Relaxed structures: Fm-3m Al(111) on P21/m MoTe2(001)

19 cells of Al(111) on 6 of MoTe2(001), with [5-3-2] along [1-30]; the film is strained by +3.3% and −1.2% in the plane and −0.5% along its normal. The learned potential PET-MAD placed the film on the substrate, for up to three pairs of terminations. DFT then relaxed up to 6 Å on each side of the interface, with the rest of the substrate held and the rest of the film rigid, and the same atoms of each slab alone.

The interface (Al114Mo24Te48), relaxed in r2SCAN+rVV10:
186
Lattice="10.4918 6.3308 0 -10.4918 6.3308 0 0 0 38.4" pbc="T T F"
Te -6.115 5.041 6.655
Te -2.618 5.041 6.655
Te 0.879 5.041 6.655
Te 4.376 5.041 6.655
Te 7.873 5.041 6.655
Te 0.879 11.372 6.655
Te -0.872 1.897 7.225
Te 2.625 1.897 7.225
Te -4.369 8.228 7.225
Te -0.872 8.228 7.225
Te 2.625 8.228 7.225
Te 6.122 8.228 7.225
Mo -4.368 4.376 8.605
Mo -0.871 4.376 8.605
Mo 2.626 4.376 8.605
Mo 6.124 4.376 8.605
Mo -0.871 10.707 8.605
Mo 2.626 10.707 8.605
Mo -9.618 6.663 8.805
Mo -6.121 6.663 8.805
Mo -2.623 6.663 8.805
Mo 0.874 6.663 8.805
Mo 4.371 6.663 8.805
Mo 7.868 6.663 8.805
Te -2.622 2.803 10.154
Te 0.875 2.803 10.154
Te 4.373 2.803 10.154
Te -2.622 9.134 10.154
Te 0.875 9.134 10.154
Te 4.373 9.134 10.154
Te -7.869 5.999 10.754
Te -4.372 5.999 10.754
Te -0.874 5.999 10.754
Te 2.623 5.999 10.754
Te 6.12 5.999 10.754
Te 9.617 5.999 10.754
Te -0.89 3.401 13.649
Te 2.645 3.416 13.583
Te -4.379 9.761 13.575
Te -4.342 3.425 13.66
Te -0.829 9.764 13.685
Te 2.614 9.764 13.701
Te -6.103 6.531 14.133
Te 0.905 6.567 14.2
Te 7.851 6.566 14.189
Te -9.631 6.597 14.296
Te -2.574 6.616 14.255
Te 4.372 6.648 14.261
Mo 0.916 4.056 15.535
Mo 4.378 4.121 15.537
Mo -2.669 10.398 15.544
Mo -6.083 4.073 15.595
Mo -2.607 4.117 15.612
Mo 2.773 1.775 15.713
Mo -4.474 8.118 15.703
Mo 0.888 10.44 15.671
Mo -1.03 1.778 15.789
Mo -0.707 8.117 15.8
Mo 2.524 8.124 15.827
Mo 6.227 8.133 15.804
Te -0.817 5.641 17.141
Te 2.619 5.606 17.137
Te 6.119 5.635 17.13
Te -4.374 5.703 17.125
Te -7.787 5.693 17.162
Te -0.943 11.98 17.174
Te 0.911 2.369 17.585
Te -2.642 8.718 17.592
Te 4.393 8.738 17.695
Te -6.098 8.824 17.658
Te -2.622 2.52 17.804
Te 0.884 8.821 17.851
Al 5.655 5.172 20.132
Al 2.851 4.85 20.175
Al -7.126 6.097 20.186
Al -4.335 6.407 20.219
Al 8.413 5.473 20.3
Al 1.746 2.138 20.393
Al -5.432 3.813 20.43
Al -2.663 4.134 20.423
Al 0.09 4.472 20.395
Al -1.568 6.766 20.407
Al 3.948 7.45 20.43
Al -5.979 8.796 20.414
Al -3.218 9.144 20.373
Al 0.637 12.123 20.434
Al -1.002 1.776 20.5
Al 1.191 7.106 20.47
Al 6.714 7.761 20.475
Al -0.476 9.476 20.497
Al 2.301 9.823 20.51
Al -2.494 2.492 22.738
Al 0.294 2.825 22.744
Al 3.048 3.17 22.716
Al 5.796 3.514 22.709
Al -6.902 4.511 22.747
Al -4.142 4.841 22.719
Al -1.365 5.155 22.737
Al 1.408 5.469 22.728
Al 4.14 5.801 22.688
Al 6.887 6.131 22.706
Al -8.542 6.815 22.726
Al -5.795 7.143 22.688
Al -3.045 7.493 22.702
Al 5.225 8.487 22.74
Al -1.943 10.167 22.747
Al 9.661 6.469 22.754
Al -0.28 7.811 22.76
Al 2.48 8.142 22.769
Al 0.83 10.488 22.778
Al 0.45 1.191 25.014
Al -3.967 3.19 25.014
Al -1.206 3.523 25.014
Al 1.555 3.856 25.014
Al 4.316 4.189 25.014
Al 7.077 4.523 25.014
Al -8.385 5.189 25.014
Al -5.624 5.522 25.014
Al -2.863 5.856 25.014
Al -0.102 6.189 25.014
Al 2.659 6.522 25.014
Al 5.42 6.855 25.014
Al 8.181 7.188 25.014
Al -7.28 7.855 25.014
Al -4.519 8.188 25.014
Al -1.758 8.521 25.014
Al 1.003 8.854 25.014
Al 3.764 9.188 25.014
Al -0.654 11.187 25.014
Al -1.022 1.857 27.298
Al 1.739 2.19 27.298
Al -5.44 3.856 27.298
Al -2.679 4.19 27.298
Al 0.082 4.523 27.298
Al 2.843 4.856 27.298
Al 5.604 5.189 27.298
Al 8.365 5.522 27.298
Al -7.096 6.189 27.298
Al -4.335 6.522 27.298
Al -1.574 6.855 27.298
Al 1.187 7.188 27.298
Al 3.948 7.521 27.298
Al 6.709 7.855 27.298
Al -5.992 8.854 27.298
Al -3.231 9.188 27.298
Al -0.47 9.521 27.298
Al 2.291 9.854 27.298
Al 0.634 12.186 27.298
Al -2.501 2.55 29.576
Al 0.26 2.883 29.576
Al 3.021 3.216 29.576
Al 5.782 3.549 29.576
Al -6.919 4.549 29.576
Al -4.158 4.882 29.576
Al -1.397 5.215 29.576
Al 1.364 5.549 29.576
Al 4.125 5.882 29.576
Al 6.886 6.215 29.576
Al 9.647 6.548 29.576
Al -8.575 6.881 29.576
Al -5.814 7.215 29.576
Al -3.053 7.548 29.576
Al -0.292 7.881 29.576
Al 2.469 8.214 29.576
Al 5.229 8.547 29.576
Al -1.949 10.213 29.576
Al 0.812 10.547 29.576
Al 0.438 1.237 31.882
Al -3.98 3.236 31.882
Al -1.219 3.569 31.882
Al 1.542 3.902 31.882
Al 4.303 4.235 31.882
Al 7.064 4.569 31.882
Al -8.397 5.235 31.882
Al -5.636 5.568 31.882
Al -2.875 5.901 31.882
Al -0.114 6.235 31.882
Al 2.647 6.568 31.882
Al 5.408 6.901 31.882
Al 8.169 7.234 31.882
Al -7.293 7.901 31.882
Al -4.532 8.234 31.882
Al -1.771 8.567 31.882
Al 0.99 8.9 31.882
Al 3.751 9.233 31.882
Al -0.667 11.232 31.882

The strained slab of Fm-3m Al(111) alone (Al114), relaxed in r2SCAN+rVV10:
114
Lattice="10.4918 6.3308 0 -10.4918 6.3308 0 0 0 25.6" pbc="T T F"
Al -1.009 1.784 7.047
Al 1.752 2.117 7.047
Al -5.427 3.783 7.047
Al -2.666 4.117 7.047
Al 0.095 4.45 7.047
Al 2.856 4.783 7.047
Al 5.617 5.116 7.047
Al 8.378 5.449 7.047
Al -7.083 6.116 7.047
Al -4.322 6.449 7.047
Al -1.561 6.782 7.047
Al 1.2 7.115 7.047
Al 3.961 7.448 7.047
Al 6.722 7.782 7.047
Al -5.979 8.781 7.047
Al -3.218 9.114 7.047
Al -0.457 9.448 7.047
Al 2.304 9.781 7.047
Al 0.648 12.113 7.047
Al -2.483 2.482 9.379
Al 0.278 2.815 9.379
Al 3.039 3.148 9.379
Al -6.901 4.481 9.379
Al -4.14 4.814 9.379
Al -1.379 5.148 9.379
Al 1.382 5.481 9.379
Al 4.143 5.814 9.379
Al 6.904 6.147 9.379
Al 9.665 6.48 9.379
Al -8.557 6.814 9.379
Al -5.796 7.147 9.379
Al -3.035 7.48 9.379
Al -0.274 7.813 9.379
Al 2.487 8.146 9.379
Al 5.248 8.48 9.379
Al -4.692 9.812 9.379
Al -1.931 10.146 9.379
Al 0.83 10.479 9.379
Al 0.454 1.182 11.657
Al -3.964 3.181 11.657
Al -1.203 3.514 11.657
Al 1.558 3.847 11.657
Al 4.319 4.181 11.657
Al 7.08 4.514 11.657
Al -8.381 5.18 11.657
Al -5.62 5.513 11.657
Al -2.859 5.847 11.657
Al -0.098 6.18 11.657
Al 2.663 6.513 11.657
Al 5.424 6.846 11.657
Al 8.184 7.179 11.657
Al -7.277 7.846 11.657
Al -4.516 8.179 11.657
Al -1.755 8.512 11.657
Al 1.006 8.845 11.657
Al 3.767 9.179 11.657
Al -0.651 11.178 11.657
Al -1.019 1.848 13.941
Al 1.742 2.182 13.941
Al -5.436 3.847 13.941
Al -2.675 4.181 13.941
Al 0.086 4.514 13.941
Al 2.847 4.847 13.941
Al 5.608 5.18 13.941
Al 8.369 5.513 13.941
Al -7.093 6.18 13.941
Al -4.332 6.513 13.941
Al -1.571 6.846 13.941
Al 1.19 7.179 13.941
Al 3.951 7.513 13.941
Al 6.712 7.846 13.941
Al -5.989 8.845 13.941
Al -3.228 9.179 13.941
Al -0.467 9.512 13.941
Al 2.294 9.845 13.941
Al 0.638 12.177 13.941
Al -2.498 2.541 16.219
Al 0.263 2.874 16.219
Al 3.024 3.207 16.219
Al 5.785 3.541 16.219
Al -6.915 4.54 16.219
Al -4.154 4.873 16.219
Al -1.393 5.207 16.219
Al 1.368 5.54 16.219
Al 4.128 5.873 16.219
Al 6.89 6.206 16.219
Al 9.65 6.539 16.219
Al -8.572 6.873 16.219
Al -5.811 7.206 16.219
Al -3.05 7.539 16.219
Al -0.289 7.872 16.219
Al 2.472 8.205 16.219
Al 5.233 8.539 16.219
Al -1.946 10.204 16.219
Al 0.815 10.538 16.219
Al 0.441 1.228 18.525
Al -3.976 3.227 18.525
Al -1.215 3.56 18.525
Al 1.546 3.893 18.525
Al 4.307 4.226 18.525
Al 7.068 4.56 18.525
Al -8.394 5.226 18.525
Al -5.633 5.559 18.525
Al -2.872 5.893 18.525
Al -0.111 6.226 18.525
Al 2.65 6.559 18.525
Al 5.411 6.892 18.525
Al 8.172 7.225 18.525
Al -7.289 7.892 18.525
Al -4.529 8.225 18.525
Al -1.768 8.558 18.525
Al 0.993 8.891 18.525
Al 3.754 9.224 18.525
Al -0.663 11.224 18.525

The interface (Al114Mo24Te48), relaxed in r2SCAN+rVV10:
186
Lattice="10.4918 6.3308 0 -10.4918 6.3308 0 0 0 38.4" pbc="T T F"
Te -4.371 3.628 6.655
Te -0.874 3.628 6.655
Te 2.623 3.628 6.655
Te -4.371 9.959 6.655
Te -0.874 9.959 6.655
Te 2.623 9.959 6.655
Te -9.618 6.771 7.227
Te -6.12 6.771 7.227
Te -2.623 6.771 7.227
Te 0.874 6.771 7.227
Te 4.371 6.771 7.227
Te 7.869 6.771 7.227
Mo -6.119 4.297 8.604
Mo -2.622 4.297 8.604
Mo 0.876 4.297 8.604
Mo 4.373 4.297 8.604
Mo -2.622 10.628 8.604
Mo 0.876 10.628 8.604
Mo -0.877 2.01 8.807
Mo 2.62 2.01 8.807
Mo -4.374 8.34 8.807
Mo -0.877 8.34 8.807
Mo 2.621 8.34 8.807
Mo 6.118 8.34 8.807
Te -7.876 5.863 10.154
Te -4.378 5.863 10.154
Te -0.881 5.863 10.154
Te 2.616 5.863 10.154
Te 6.113 5.863 10.154
Te 9.611 5.863 10.154
Te -2.623 2.672 10.756
Te 0.874 2.672 10.756
Te 4.372 2.672 10.756
Te -2.623 9.003 10.756
Te 0.874 9.003 10.756
Te 4.372 9.003 10.756
Te 0.894 6.353 13.641
Te 4.356 6.362 13.636
Te -9.639 6.374 13.721
Te -6.089 6.355 13.733
Te -2.635 6.352 13.727
Te 7.905 6.386 13.706
Te -0.842 3.254 14.245
Te -4.37 9.588 14.238
Te 2.614 9.619 14.187
Te -4.341 3.216 14.33
Te 2.634 3.167 14.325
Te -0.897 9.556 14.297
Mo -7.877 5.744 15.64
Mo -0.814 5.745 15.614
Mo 2.628 5.695 15.601
Mo 6.092 5.758 15.589
Mo -4.356 5.705 15.702
Mo -0.878 12.034 15.683
Mo -2.455 1.702 15.84
Mo -2.738 8.027 15.837
Mo 0.961 8.025 15.763
Mo 4.234 8.033 15.753
Mo 0.767 1.68 15.864
Mo -5.974 8.017 15.851
Te -6.169 4.122 17.195
Te -2.558 4.16 17.229
Te 0.893 4.173 17.205
Te 4.402 4.199 17.185
Te 0.899 10.446 17.184
Te -2.667 10.501 17.197
Te 6.09 7.453 17.626
Te 2.615 7.334 17.71
Te -7.846 7.414 17.725
Te -0.843 7.421 17.675
Te -0.866 0.974 17.877
Te -4.35 7.329 17.873
Al 1.512 4.588 20.249
Al 4.32 4.898 20.216
Al 3.804 10.005 20.246
Al -1.229 4.277 20.447
Al 1.022 9.676 20.362
Al 3.219 2.31 20.521
Al -3.952 3.95 20.476
Al 7.095 5.274 20.459
Al -8.386 5.966 20.503
Al -5.623 6.279 20.534
Al -0.097 6.955 20.476
Al 2.672 7.282 20.484
Al 5.431 7.616 20.456
Al -4.497 8.976 20.516
Al -1.736 9.309 20.52
Al -0.644 11.949 20.546
Al -2.315 1.631 20.604
Al 0.455 1.982 20.607
Al -2.844 6.603 20.557
Al -3.791 2.32 22.842
Al 1.756 3.009 22.83
Al 4.511 3.35 22.8
Al -5.45 4.642 22.804
Al -2.663 4.975 22.836
Al 0.117 5.312 22.799
Al 2.861 5.64 22.772
Al 5.603 5.981 22.791
Al -7.099 6.991 22.83
Al -4.326 7.33 22.816
Al -1.54 7.656 22.832
Al 1.214 7.995 22.814
Al 3.953 8.33 22.798
Al -3.209 9.993 22.825
Al -0.436 10.308 22.83
Al 2.303 10.639 22.785
Al -1.011 2.663 22.859
Al 8.37 6.301 22.854
Al -9.846 6.637 22.862
Al -0.835 1.023 25.1
Al 1.926 1.356 25.1
Al -2.492 3.355 25.1
Al 0.269 3.689 25.1
Al 3.03 4.022 25.1
Al 5.791 4.355 25.1
Al -6.909 5.354 25.1
Al -4.148 5.688 25.1
Al -1.387 6.021 25.1
Al 1.374 6.354 25.1
Al 4.135 6.687 25.1
Al 6.896 7.021 25.1
Al -5.805 8.02 25.1
Al -3.044 8.353 25.1
Al -0.283 8.687 25.1
Al 2.478 9.02 25.1
Al 5.239 9.353 25.1
Al -1.939 11.019 25.1
Al 0.822 11.352 25.1
Al -2.308 1.689 27.384
Al 0.453 2.023 27.384
Al 3.214 2.356 27.384
Al -3.964 4.022 27.384
Al -1.203 4.355 27.384
Al 1.558 4.688 27.384
Al 4.319 5.021 27.384
Al 7.08 5.354 27.384
Al -8.382 6.021 27.384
Al -5.621 6.354 27.384
Al -2.86 6.687 27.384
Al -0.099 7.021 27.384
Al 2.662 7.354 27.384
Al 5.423 7.687 27.384
Al -4.516 9.02 27.384
Al -1.755 9.353 27.384
Al 1.006 9.686 27.384
Al 3.767 10.019 27.384
Al -0.651 12.018 27.384
Al 0.631 0.383 29.662
Al -3.787 2.382 29.662
Al -1.026 2.715 29.662
Al 1.735 3.048 29.662
Al 4.496 3.382 29.662
Al -5.443 4.714 29.662
Al -2.682 5.048 29.662
Al 0.079 5.381 29.662
Al 2.84 5.714 29.662
Al 5.601 6.047 29.662
Al 8.362 6.38 29.662
Al -7.1 7.047 29.662
Al -4.339 7.38 29.662
Al -1.578 7.713 29.662
Al 1.183 8.046 29.662
Al 3.944 8.38 29.662
Al -3.235 10.046 29.662
Al -0.473 10.379 29.662
Al 2.288 10.712 29.662
Al -0.848 1.069 31.968
Al 1.913 1.402 31.968
Al -2.504 3.401 31.968
Al 0.257 3.734 31.968
Al 3.018 4.068 31.968
Al 5.779 4.401 31.968
Al -6.922 5.4 31.968
Al -4.161 5.734 31.968
Al -1.4 6.067 31.968
Al 1.361 6.4 31.968
Al 4.122 6.733 31.968
Al 6.883 7.066 31.968
Al -5.817 8.066 31.968
Al -3.056 8.399 31.968
Al -0.295 8.732 31.968
Al 2.466 9.066 31.968
Al 5.227 9.399 31.968
Al -1.952 11.065 31.968
Al 0.809 11.398 31.968
